Relaxed structures from a DFT study of the Ir vacancy on Si-terminated MnP-type IrSi(011)

They can include metastable forms and reference structures, such as a clean host or a free molecule. Learned potentials proposed many of the starting structures, and made any amorphous part.

A slab (Ir47Si56), relaxed in r2SCAN with the first 40 atoms held:
103
Lattice="11.0834 -7.0635 0 11.0834 7.0635 0 0 0 24" pbc="T T F"
Si 12.848 -5.222 6.5
Si 6.547 -1.69 6.5
Si 12.089 -1.69 6.5
Si 17.631 -1.69 6.5
Si 7.307 1.842 6.5
Si 12.848 1.842 6.5
Si 18.39 1.842 6.5
Si 12.089 5.373 6.5
Si 9.318 -3.769 7.579
Si 14.86 -3.769 7.579
Si 4.536 -0.238 7.579
Si 10.078 -0.238 7.579
Si 15.619 -0.238 7.579
Si 21.161 -0.238 7.579
Si 9.318 3.294 7.579
Si 14.86 3.294 7.579
Ir 11.091 -5.263 8.354
Ir 2.763 -1.732 8.354
Ir 8.305 -1.732 8.354
Ir 13.847 -1.732 8.354
Ir 19.388 -1.732 8.354
Ir 5.549 1.8 8.354
Ir 11.091 1.8 8.354
Ir 16.633 1.8 8.354
Ir 5.534 -2.229 8.613
Ir 11.076 -2.229 8.613
Ir 16.617 -2.229 8.613
Ir 2.779 1.302 8.613
Ir 8.32 1.302 8.613
Ir 13.862 1.302 8.613
Ir 19.404 1.302 8.613
Ir 11.076 4.834 8.613
Si 7.307 -3.723 9.388
Si 12.848 -3.723 9.388
Si 1.006 -0.192 9.388
Si 6.547 -0.192 9.388
Si 12.089 -0.192 9.388
Si 17.631 -0.192 9.388
Si 7.307 3.34 9.388
Si 12.848 3.34 9.388
Si 10.069 -5.777 10.515
Si 3.787 -2.237 10.527
Si 9.328 -2.238 10.524
Si 14.878 -2.238 10.517
Si 4.537 1.294 10.526
Si 10.068 1.297 10.529
Si 15.611 1.294 10.521
Si 9.326 4.835 10.533
Ir 11.068 -3.772 11.312
Ir 2.8 -0.215 11.286
Ir 8.334 -0.225 11.288
Ir 13.867 -0.218 11.254
Ir 19.411 -0.204 11.288
Ir 5.54 3.319 11.265
Ir 11.071 3.326 11.286
Ir 16.607 3.311 11.277
Ir 8.297 -4.225 11.452
Ir 13.849 -4.212 11.476
Ir 5.563 -0.699 11.483
Ir 11.097 -0.7 11.491
Ir 16.639 -0.694 11.474
Ir 8.303 2.834 11.477
Ir 13.842 2.828 11.472
Ir 11.106 6.396 11.526
Si 12.125 -5.732 12.289
Si 7.292 -2.212 12.319
Si 12.84 -2.189 12.283
Si 18.397 -2.191 12.308
Si 6.556 1.332 12.302
Si 12.112 1.33 12.307
Si 17.627 1.335 12.297
Si 12.845 4.858 12.295
Si 9.962 -4.109 13.426
Si 15.572 -4.135 13.439
Si 14.923 -0.568 13.439
Si 3.83 -0.612 13.478
Si 9.367 -0.606 13.47
Si 20.553 -0.528 13.471
Si 10.008 2.913 13.454
Si 15.57 2.943 13.47
Ir 19.36 1.462 14.046
Ir 16.697 -2.061 14.13
Ir 2.568 1.443 14.072
Ir 8.231 1.451 14.146
Ir 11.152 4.994 14.121
Ir 5.606 -2.067 14.184
Ir 11.138 -2.133 14.189
Ir 13.794 1.459 14.171
Ir 13.895 -2.598 14.32
Ir 8.335 -2.611 14.397
Ir 5.481 0.932 14.355
Ir 11.055 0.899 14.36
Ir 16.613 0.925 14.385
Ir 13.873 4.446 14.353
Ir 8.359 4.463 14.365
Si 1.676 -0.559 14.821
Si 12.162 -4.107 14.873
Si 7.298 -0.561 14.934
Si 12.862 -0.577 14.921
Si 18.425 -0.563 14.874
Si 12.078 2.944 14.92
Si 6.543 2.974 14.909
Si 6.529 -4.103 14.95

A slab (Ir47Si56), relaxed in r2SCAN with the first 40 atoms held:
103
Lattice="11.0834 -7.0635 0 11.0834 7.0635 0 0 0 24" pbc="T T F"
Si 12.848 -5.222 6.5
Si 6.547 -1.69 6.5
Si 12.089 -1.69 6.5
Si 17.631 -1.69 6.5
Si 7.307 1.842 6.5
Si 12.848 1.842 6.5
Si 18.39 1.842 6.5
Si 12.089 5.373 6.5
Si 9.318 -3.769 7.579
Si 14.86 -3.769 7.579
Si 4.536 -0.238 7.579
Si 10.078 -0.238 7.579
Si 15.619 -0.238 7.579
Si 21.161 -0.238 7.579
Si 9.318 3.294 7.579
Si 14.86 3.294 7.579
Ir 11.091 -5.263 8.354
Ir 2.763 -1.732 8.354
Ir 8.305 -1.732 8.354
Ir 13.847 -1.732 8.354
Ir 19.388 -1.732 8.354
Ir 5.549 1.8 8.354
Ir 11.091 1.8 8.354
Ir 16.633 1.8 8.354
Ir 5.534 -2.229 8.613
Ir 11.076 -2.229 8.613
Ir 16.617 -2.229 8.613
Ir 2.779 1.302 8.613
Ir 8.32 1.302 8.613
Ir 13.862 1.302 8.613
Ir 19.404 1.302 8.613
Ir 11.076 4.834 8.613
Si 7.307 -3.723 9.388
Si 12.848 -3.723 9.388
Si 1.006 -0.192 9.388
Si 6.547 -0.192 9.388
Si 12.089 -0.192 9.388
Si 17.631 -0.192 9.388
Si 7.307 3.34 9.388
Si 12.848 3.34 9.388
Si 10.072 -5.777 10.524
Si 3.783 -2.23 10.531
Si 9.325 -2.24 10.521
Si 14.878 -2.24 10.538
Si 4.533 1.305 10.542
Si 10.067 1.301 10.53
Si 15.612 1.303 10.521
Si 9.329 4.818 10.523
Ir 11.08 -3.751 11.246
Ir 13.865 -0.212 11.249
Ir 2.787 -0.191 11.303
Ir 8.328 -0.222 11.269
Ir 19.412 -0.218 11.26
Ir 5.532 3.325 11.298
Ir 11.07 3.318 11.294
Ir 16.611 3.318 11.276
Ir 13.851 -4.251 11.532
Ir 8.308 -4.224 11.477
Ir 5.56 -0.708 11.463
Ir 11.092 -0.692 11.462
Ir 16.636 -0.681 11.474
Ir 8.3 2.828 11.484
Ir 13.84 2.838 11.482
Ir 11.098 6.358 11.47
Si 12.116 -5.753 12.284
Si 7.296 -2.198 12.308
Si 12.815 -2.187 12.259
Si 18.379 -2.197 12.28
Si 6.568 1.319 12.315
Si 12.11 1.327 12.313
Si 17.647 1.34 12.297
Si 12.846 4.867 12.297
Si 10.043 -4.112 13.445
Si 14.92 -0.553 13.425
Si 20.453 -0.583 13.441
Si 3.864 -0.504 13.439
Si 15.491 -4.239 13.495
Si 9.369 -0.572 13.46
Si 10.018 2.923 13.473
Si 15.574 2.965 13.464
Ir 16.662 -2.095 14.069
Ir 11.151 -2.049 14.13
Ir 19.361 1.459 14.121
Ir 11.125 4.986 14.126
Ir 5.601 -2.059 14.163
Ir 8.257 1.462 14.189
Ir 13.81 1.497 14.186
Ir 13.887 -2.656 14.276
Ir 8.323 4.455 14.342
Ir 11.175 -6.129 14.381
Ir 8.351 -2.613 14.362
Ir 5.508 0.902 14.361
Ir 11.073 0.932 14.381
Ir 16.61 0.931 14.367
Ir 13.892 4.547 14.381
Si 12.134 -4.098 14.838
Si 6.556 -4.096 14.916
Si 12.868 -0.577 14.89
Si 18.379 -0.583 14.887
Si 6.524 2.961 14.881
Si 12.099 2.981 14.914
Si 1.66 -0.607 14.966
Si 7.338 -0.585 14.955

A slab (Ir47Si56), relaxed in r2SCAN with the first 40 atoms held:
103
Lattice="11.0834 -7.0635 0 11.0834 7.0635 0 0 0 24" pbc="T T F"
Si 12.848 -5.222 6.5
Si 6.547 -1.69 6.5
Si 12.089 -1.69 6.5
Si 17.631 -1.69 6.5
Si 7.307 1.842 6.5
Si 12.848 1.842 6.5
Si 18.39 1.842 6.5
Si 12.089 5.373 6.5
Si 9.318 -3.769 7.579
Si 14.86 -3.769 7.579
Si 4.536 -0.238 7.579
Si 10.078 -0.238 7.579
Si 15.619 -0.238 7.579
Si 21.161 -0.238 7.579
Si 9.318 3.294 7.579
Si 14.86 3.294 7.579
Ir 11.091 -5.263 8.354
Ir 2.763 -1.732 8.354
Ir 8.305 -1.732 8.354
Ir 13.847 -1.732 8.354
Ir 19.388 -1.732 8.354
Ir 5.549 1.8 8.354
Ir 11.091 1.8 8.354
Ir 16.633 1.8 8.354
Ir 5.534 -2.229 8.613
Ir 11.076 -2.229 8.613
Ir 16.617 -2.229 8.613
Ir 2.779 1.302 8.613
Ir 8.32 1.302 8.613
Ir 13.862 1.302 8.613
Ir 19.404 1.302 8.613
Ir 11.076 4.834 8.613
Si 7.307 -3.723 9.388
Si 12.848 -3.723 9.388
Si 1.006 -0.192 9.388
Si 6.547 -0.192 9.388
Si 12.089 -0.192 9.388
Si 17.631 -0.192 9.388
Si 7.307 3.34 9.388
Si 12.848 3.34 9.388
Si 10.066 -5.805 10.497
Si 3.785 -2.22 10.54
Si 9.313 -2.214 10.51
Si 14.861 -2.238 10.542
Si 4.535 1.294 10.536
Si 10.066 1.29 10.538
Si 15.608 1.303 10.528
Si 9.331 4.825 10.527
Ir 11.082 -3.76 11.114
Ir 2.782 -0.188 11.313
Ir 8.334 -0.216 11.334
Ir 13.857 -0.215 11.255
Ir 19.405 -0.21 11.257
Ir 5.532 3.33 11.264
Ir 11.075 3.308 11.278
Ir 16.616 3.325 11.276
Ir 13.853 -4.278 11.518
Ir 8.304 -4.231 11.493
Ir 5.567 -0.699 11.475
Ir 11.089 -0.714 11.505
Ir 16.629 -0.677 11.488
Ir 8.304 2.845 11.488
Ir 13.845 2.836 11.484
Ir 11.09 6.37 11.486
Si 12.124 -5.73 12.344
Si 12.767 -2.233 12.285
Si 18.379 -2.181 12.295
Si 6.558 1.344 12.308
Si 12.124 1.32 12.319
Si 17.644 1.346 12.305
Si 12.848 4.872 12.311
Si 7.303 -2.204 12.356
Si 10.084 -4.047 13.194
Si 15.512 -4.141 13.446
Si 14.896 -0.585 13.442
Si 3.868 -0.461 13.444
Si 20.456 -0.491 13.443
Si 9.398 -0.596 13.509
Si 10.029 2.956 13.461
Si 15.539 3.009 13.463
Ir 16.71 -2.047 14.109
Ir 11.142 5.031 14.139
Ir 5.61 -2.014 14.177
Ir 8.265 1.483 14.154
Ir 13.813 1.491 14.197
Ir 13.853 -2.538 14.255
Ir 11.094 -2.084 14.302
Ir 19.385 1.555 14.264
Ir 8.369 4.514 14.348
Ir 11.028 -6.044 14.392
Ir 5.501 0.971 14.357
Ir 11.084 0.962 14.39
Ir 16.612 0.965 14.364
Ir 13.885 4.633 14.412
Ir 8.351 -2.597 14.507
Si 6.486 -4.056 14.944
Si 18.404 -0.522 14.915
Si 6.558 3.007 14.873
Si 12.12 3.021 14.896
Si 12.835 -0.566 14.981
Si 1.611 -0.48 14.953
Si 7.326 -0.533 14.97
Si 10.239 -4.02 15.537

A slab (Ir47Si56), relaxed in r2SCAN with the first 40 atoms held:
103
Lattice="11.0834 -7.0635 0 11.0834 7.0635 0 0 0 24" pbc="T T F"
Si 12.848 -5.222 6.5
Si 6.547 -1.69 6.5
Si 12.089 -1.69 6.5
Si 17.631 -1.69 6.5
Si 7.307 1.842 6.5
Si 12.848 1.842 6.5
Si 18.39 1.842 6.5
Si 12.089 5.373 6.5
Si 9.318 -3.769 7.579
Si 14.86 -3.769 7.579
Si 4.536 -0.238 7.579
Si 10.078 -0.238 7.579
Si 15.619 -0.238 7.579
Si 21.161 -0.238 7.579
Si 9.318 3.294 7.579
Si 14.86 3.294 7.579
Ir 11.091 -5.263 8.354
Ir 2.763 -1.732 8.354
Ir 8.305 -1.732 8.354
Ir 13.847 -1.732 8.354
Ir 19.388 -1.732 8.354
Ir 5.549 1.8 8.354
Ir 11.091 1.8 8.354
Ir 16.633 1.8 8.354
Ir 5.534 -2.229 8.613
Ir 11.076 -2.229 8.613
Ir 16.617 -2.229 8.613
Ir 2.779 1.302 8.613
Ir 8.32 1.302 8.613
Ir 13.862 1.302 8.613
Ir 19.404 1.302 8.613
Ir 11.076 4.834 8.613
Si 7.307 -3.723 9.388
Si 12.848 -3.723 9.388
Si 1.006 -0.192 9.388
Si 6.547 -0.192 9.388
Si 12.089 -0.192 9.388
Si 17.631 -0.192 9.388
Si 7.307 3.34 9.388
Si 12.848 3.34 9.388
Si 10.062 -5.799 10.492
Si 3.79 -2.213 10.538
Si 9.305 -2.201 10.519
Si 14.881 -2.22 10.532
Si 4.55 1.317 10.542
Si 10.072 1.309 10.55
Si 15.616 1.32 10.531
Si 9.334 4.836 10.534
Ir 11.066 -3.748 11.099
Ir 2.795 -0.168 11.291
Ir 13.865 -0.205 11.253
Ir 19.404 -0.2 11.254
Ir 11.084 3.338 11.312
Ir 16.609 3.349 11.307
Ir 5.537 3.352 11.296
Ir 8.348 -0.208 11.362
Ir 8.297 -4.236 11.502
Ir 13.853 -4.242 11.494
Ir 5.574 -0.683 11.473
Ir 11.099 -0.706 11.513
Ir 16.635 -0.66 11.489
Ir 8.309 2.849 11.492
Ir 13.848 2.823 11.477
Ir 11.103 6.408 11.515
Si 12.799 -2.204 12.239
Si 12.131 -5.705 12.271
Si 18.385 -2.167 12.288
Si 6.567 1.349 12.312
Si 12.128 1.326 12.331
Si 17.622 1.362 12.301
Si 12.875 4.88 12.302
Si 7.294 -2.198 12.353
Si 10.094 -4.068 13.201
Si 14.888 -0.6 13.446
Si 15.519 -4.158 13.491
Si 9.419 -0.628 13.546
Si 20.489 -0.472 13.45
Si 3.837 -0.411 13.458
Si 10.028 2.927 13.483
Si 15.47 3.067 13.496
Ir 16.686 -2.053 14.1
Ir 11.118 5.049 14.083
Ir 13.787 -2.679 14.241
Ir 5.595 -1.991 14.167
Ir 8.281 1.466 14.165
Ir 13.825 1.491 14.223
Ir 19.501 1.566 14.292
Ir 8.351 4.505 14.335
Ir 11.114 -2.189 14.352
Ir 11.107 0.917 14.404
Ir 5.518 0.963 14.357
Ir 16.638 0.962 14.373
Ir 13.835 4.759 14.414
Ir 12.053 -4.903 14.48
Ir 8.329 -2.606 14.519
Si 1.315 -0.187 14.677
Si 6.457 -4.047 14.921
Si 12.869 -0.608 14.95
Si 18.422 -0.521 14.892
Si 6.569 3 14.877
Si 12.132 3.032 14.89
Si 7.326 -0.542 14.978
Si 10.03 -4.141 15.584

A slab (Ir47Si56), relaxed in r2SCAN with the first 40 atoms held:
103
Lattice="11.0834 -7.0635 0 11.0834 7.0635 0 0 0 24" pbc="T T F"
Si 12.848 -5.222 6.5
Si 6.547 -1.69 6.5
Si 12.089 -1.69 6.5
Si 17.631 -1.69 6.5
Si 7.307 1.842 6.5
Si 12.848 1.842 6.5
Si 18.39 1.842 6.5
Si 12.089 5.373 6.5
Si 9.318 -3.769 7.579
Si 14.86 -3.769 7.579
Si 4.536 -0.238 7.579
Si 10.078 -0.238 7.579
Si 15.619 -0.238 7.579
Si 21.161 -0.238 7.579
Si 9.318 3.294 7.579
Si 14.86 3.294 7.579
Ir 11.091 -5.263 8.354
Ir 2.763 -1.732 8.354
Ir 8.305 -1.732 8.354
Ir 13.847 -1.732 8.354
Ir 19.388 -1.732 8.354
Ir 5.549 1.8 8.354
Ir 11.091 1.8 8.354
Ir 16.633 1.8 8.354
Ir 5.534 -2.229 8.613
Ir 11.076 -2.229 8.613
Ir 16.617 -2.229 8.613
Ir 2.779 1.302 8.613
Ir 8.32 1.302 8.613
Ir 13.862 1.302 8.613
Ir 19.404 1.302 8.613
Ir 11.076 4.834 8.613
Si 7.307 -3.723 9.388
Si 12.848 -3.723 9.388
Si 1.006 -0.192 9.388
Si 6.547 -0.192 9.388
Si 12.089 -0.192 9.388
Si 17.631 -0.192 9.388
Si 7.307 3.34 9.388
Si 12.848 3.34 9.388
Si 10.054 -5.799 10.519
Si 3.766 -2.256 10.527
Si 9.338 -2.252 10.528
Si 14.865 -2.244 10.531
Si 4.53 1.301 10.518
Si 10.06 1.28 10.534
Si 15.598 1.311 10.528
Si 9.266 4.797 10.517
Ir 2.771 -0.219 11.205
Ir 11.073 -3.829 11.333
Ir 8.33 -0.226 11.282
Ir 13.856 -0.216 11.26
Ir 19.388 -0.199 11.319
Ir 5.519 3.319 11.288
Ir 11.065 3.299 11.287
Ir 16.598 3.327 11.308
Ir 11.028 6.221 11.307
Ir 8.296 -4.216 11.467
Ir 13.833 -4.243 11.502
Ir 5.549 -0.688 11.477
Ir 11.095 -0.728 11.49
Ir 16.623 -0.689 11.481
Ir 8.28 2.833 11.485
Ir 13.83 2.856 11.534
Si 7.297 -2.194 12.314
Si 12.833 -2.206 12.312
Si 18.366 -2.192 12.327
Si 6.547 1.334 12.316
Si 12.087 1.325 12.325
Si 17.611 1.338 12.311
Si 12.742 4.888 12.341
Si 12.14 -5.792 12.368
Si 9.961 -4.072 13.432
Si 3.812 -0.55 13.373
Si 14.913 -0.546 13.445
Si 9.988 3.038 13.431
Si 15.549 -4.099 13.469
Si 20.538 -0.585 13.488
Si 9.378 -0.543 13.476
Si 15.541 2.985 13.484
Ir 11.743 6.582 13.888
Ir 19.333 1.492 14.035
Ir 5.581 -2.035 14.141
Ir 11.122 -2.069 14.234
Ir 16.677 -2.032 14.165
Ir 8.239 1.503 14.172
Ir 13.797 1.489 14.195
Ir 2.66 1.498 14.259
Ir 8.326 -2.574 14.398
Ir 13.881 -2.544 14.374
Ir 5.487 0.95 14.379
Ir 16.585 0.954 14.407
Ir 11.036 1.059 14.418
Ir 8.362 4.481 14.371
Ir 13.81 4.521 14.401
Si 6.525 -4.071 14.94
Si 12.167 -4.043 14.935
Si 7.295 -0.529 14.925
Si 12.829 -0.519 14.92
Si 18.403 -0.533 14.87
Si 6.518 2.996 14.952
Si 12.215 2.975 15.032
Si 2.389 -0.486 15.532
